Relaxed structures from a DFT study of these cases:
- the etch step (*Si)2(*SiF)GeF + F2(g) → (*Si)2GeF2 + *SiF2 (F2 breaking the Ge-Si dimer bond) on Si0.5Ge0.5(100)-(2×1), with one F on each dimer atom
- the etch step F2(g) → F (on its neighbour Si and a further Si) + F (on its neighbour Si), with the surface's Si-Si parted (the first reaction of F2 near the Ge-Si dimer bond of (*Si)2(*SiF)GeF) on Si0.5Ge0.5(100)-(2×1), with one F on each dimer atom

They can include metastable forms and reference structures, such as a clean host or a free molecule. Learned potentials proposed many of the starting structures, and made any amorphous part.

A slab (F10Ge28H16Si28), relaxed in r2SCAN+rVV10 with the first 32 atoms held:
82
Lattice="11.0667 0 0 0 11.0667 0 0 0 25" pbc="T T F"
H 3.598 0.842 6.015
H 9.121 0.841 6.005
H 4.704 1.916 6.021
H 10.257 1.954 6.036
H 0.807 3.582 6.037
H 6.372 3.599 6.016
H 1.93 4.685 6.029
H 7.483 4.721 6.046
H 9.133 6.326 6.044
H 3.584 6.371 6
H 4.724 7.489 6.036
H 10.237 7.505 6.044
H 0.831 9.102 6.049
H 6.342 9.119 6.042
H 1.928 10.234 6.016
H 7.467 10.225 6.018
Ge 2.767 0 6.959
Ge 8.3 0 6.959
Si 0 2.767 6.959
Ge 5.533 2.767 6.959
Ge 2.767 5.533 6.959
Si 8.3 5.533 6.959
Si 0 8.3 6.959
Si 5.533 8.3 6.959
Si 1.383 1.383 8.343
Ge 6.917 1.383 8.343
Si 4.15 4.15 8.343
Ge 9.683 4.15 8.343
Si 1.383 6.917 8.343
Si 6.917 6.917 8.343
Ge 4.15 9.683 8.343
Ge 9.683 9.683 8.343
Si 2.728 2.805 9.671
Si 0.046 5.52 9.704
Ge 5.539 5.525 9.724
Ge 2.749 8.281 9.739
Si 8.263 8.302 9.686
Si 5.55 11.051 9.716
Ge 11.064 0.042 9.764
Ge 8.326 2.743 9.785
Ge 4.123 1.392 10.994
Ge 9.663 6.906 11.004
Si 1.367 4.127 11.115
Si 6.935 4.156 11.08
Si 1.391 9.695 11.067
Si 9.703 1.396 11.218
Ge 4.162 6.92 11.201
Ge 6.918 9.671 11.156
Ge 5.541 2.768 12.409
Si 8.282 5.54 12.383
Ge 11.05 8.329 12.406
Si 2.769 11.057 12.359
Si 0.025 2.769 12.544
Ge 2.73 5.49 12.582
Si 5.548 8.305 12.603
Ge 8.338 11.062 12.638
Si 1.423 1.304 13.79
Si 6.966 6.859 13.843
Si 4.116 9.759 13.808
Ge 9.66 4.218 13.86
Ge 1.304 6.941 13.935
Ge 6.832 1.394 13.981
Ge 4.21 4.121 13.955
Si 9.774 9.651 13.95
Si 4.964 0.437 15.118
Ge 3.245 2.187 15.077
Ge 7.761 3.337 15.126
Si 6.043 5.112 15.124
Si 10.547 6.02 15.148
Ge 8.815 7.769 15.091
Ge 2.276 8.87 15.053
Si 0.536 10.611 15.074
F 5.211 0.003 16.635
F 5.686 5.541 16.616
F 10.895 5.609 16.645
F 0.296 11.044 16.592
F 2.739 2.558 16.703
F 8.315 8.15 16.717
F 2.746 8.505 16.691
F 8.227 2.998 16.769
F 8.993 0.052 16.87
F 7.59 11.045 16.902
